Relaxed structures: TeO2 on HfNCl

In the stack, the two sheets are strained by up to about 3% to share a cell.

The stack (Cl32Hf32N32O48Te24), relaxed in r2SCAN+rVV10:
168
Lattice="12.3194 0 0 6.3765 14.19 0 0 0 27.2117" pbc="T T F"
Cl 4.105 0.006 6.991
Cl 10.266 0.007 6.991
Cl 1.051 1.78 6.991
Cl 7.212 1.781 6.991
Cl 4.16 3.554 6.991
Cl 10.319 3.553 6.992
Cl 7.266 5.327 6.991
Cl 13.425 5.328 6.991
Cl 4.214 7.101 6.992
Cl 10.374 7.102 6.991
Cl 7.32 8.876 6.991
Cl 13.48 8.875 6.992
Cl 10.428 10.649 6.993
Cl 16.587 10.648 6.991
Cl 7.375 12.423 6.991
Cl 13.533 12.423 6.991
Hf -0.001 -0.001 8.797
Hf 6.16 0 8.796
Hf 3.107 1.774 8.795
Hf 9.267 1.773 8.799
Hf 6.214 3.547 8.799
Hf 12.373 3.548 8.796
Hf 3.162 5.32 8.798
Hf 9.319 5.321 8.797
Hf 6.267 7.094 8.797
Hf 12.428 7.095 8.797
Hf 9.375 8.868 8.797
Hf 15.534 8.869 8.798
Hf 6.322 10.642 8.797
Hf 12.481 10.642 8.798
Hf 9.429 12.415 8.799
Hf 15.589 12.416 8.796
N 2.052 0.01 9.25
N 8.212 0.01 9.249
N 5.158 1.784 9.249
N 2.105 3.558 9.249
N 11.371 5.333 9.249
N 8.319 7.106 9.249
N 5.266 8.879 9.249
N 14.533 10.654 9.25
N 17.64 12.426 9.249
N 11.318 1.783 9.25
N 8.265 3.557 9.252
N 5.212 5.329 9.251
N 14.48 7.104 9.25
N 11.426 8.878 9.251
N 8.374 10.651 9.251
N 11.48 12.426 9.251
N 3.109 1.766 10.958
N 9.268 1.763 10.966
N 6.216 3.537 10.967
N 12.373 3.541 10.958
N 3.164 5.311 10.965
N 9.32 5.312 10.96
N 6.269 7.083 10.958
N 12.43 7.087 10.965
N 9.378 8.859 10.964
N 15.534 8.858 10.961
N 6.324 10.636 10.962
N 12.481 10.631 10.964
N 9.429 12.404 10.965
N 15.592 12.408 10.96
N 6.377 14.178 10.963
N 12.54 14.182 10.96
Hf 2.054 0.003 11.413
Hf 8.213 -0.001 11.414
Hf 5.158 1.773 11.414
Hf 11.323 1.776 11.413
Hf 2.106 3.547 11.413
Hf 8.267 3.549 11.417
Hf 5.216 5.322 11.418
Hf 11.371 5.323 11.412
Hf 8.319 7.096 11.415
Hf 14.482 7.095 11.414
Hf 5.269 8.869 11.413
Hf 11.427 8.869 11.416
Hf 8.374 10.641 11.416
Hf 14.536 10.645 11.414
Hf 11.483 12.418 11.414
Hf 17.641 12.417 11.415
Cl 4.113 -0.001 13.201
Cl 1.051 1.771 13.2
Cl 7.216 1.763 13.231
Cl 4.157 3.539 13.231
Cl 10.321 3.543 13.21
Cl 7.27 5.321 13.225
Cl 13.427 5.311 13.218
Cl 4.221 7.097 13.216
Cl 10.376 7.08 13.223
Cl 7.314 8.859 13.206
Cl 13.487 8.862 13.227
Cl 10.428 10.634 13.234
Cl 16.584 10.634 13.207
Cl 7.375 12.416 13.233
Cl 13.54 12.402 13.209
Cl 16.644 14.179 13.234
O 10.857 2.106 16.246
O 8.542 3.808 16.232
O 5.754 4.473 16.247
O 3.443 6.171 16.239
O 12.979 6.84 16.246
O 10.668 8.545 16.241
O 5.576 10.905 16.238
O 15.103 11.568 16.244
O 12.788 13.283 16.248
O 1.323 1.448 16.264
O 7.885 9.203 16.268
O 9.993 13.923 16.279
Te 12.029 0.567 16.798
Te 3.247 1.538 16.791
Te 6.932 2.936 16.795
Te 10.467 3.903 16.781
Te 14.153 5.299 16.797
Te 5.369 6.269 16.779
Te 9.06 7.664 16.795
Te 12.592 8.635 16.784
Te 16.283 10.029 16.793
Te 7.499 11.002 16.788
Te 11.184 12.394 16.801
Te 14.717 13.365 16.778
O 8.097 1.475 17.867
O 5.09 1.605 17.884
O 3.001 3.838 17.87
O 12.313 3.97 17.882
O 10.223 6.206 17.868
O 7.217 6.337 17.878
O 5.125 8.571 17.867
O 14.44 8.7 17.882
O 12.349 10.937 17.872
O 9.345 11.067 17.885
O 7.249 13.299 17.871
O 16.565 13.433 17.877
O 2.753 1.102 18.573
O 12.062 1.226 18.579
O 9.973 3.462 18.562
O 6.97 3.595 18.575
O 4.877 5.83 18.561
O 14.191 5.958 18.577
O 12.1 8.192 18.565
O 9.096 8.321 18.577
O 7.004 10.561 18.569
O 16.317 10.69 18.573
O 14.227 12.924 18.56
O 11.221 13.052 18.583
Te 8.133 2.134 19.648
Te 3.036 4.498 19.65
Te 10.258 6.866 19.649
Te 5.161 9.23 19.649
Te 4.599 1.166 19.667
Te 11.822 3.532 19.664
Te 6.725 5.897 19.661
Te 13.947 8.262 19.663
Te 8.851 10.627 19.666
Te 12.384 11.596 19.652
Te 16.072 12.992 19.66
Te 7.286 13.96 19.651
O 9.31 0.597 20.195
O 6.524 1.259 20.206
O 4.214 2.963 20.197
O 13.745 3.624 20.208
O 11.435 5.328 20.194
O 8.648 5.989 20.205
O 6.338 7.693 20.194
O 15.872 8.354 20.207
O 13.561 10.058 20.196
O 10.775 10.719 20.208
O 8.464 12.423 20.197
O 17.995 13.083 20.206
